Relaxed structures from a DFT study of gaseous ZnHCl; name: chlorohydridozinc

They can include metastable forms and fragments. An ion may have rearranged or come apart. Learned potentials proposed many of the starting structures.

The cation of ZnHCl (1 Cl, 1 H and 1 Zn atoms, charge +1, doublet), relaxed in ωB97X-D3(BJ):
3
pbc="F F F"
Zn 0.265 -0.019 0.092
H 1.687 -0.104 0.587
Cl -1.952 0.123 -0.678

The anion of ZnHCl (1 Cl, 1 H and 1 Zn atoms, charge -1, doublet), relaxed in ωB97X-D3(BJ):
3
pbc="F F F"
Zn 0.366 0.521 -0.307
H 1.44 -0.242 0.664
Cl -1.806 -0.279 -0.357
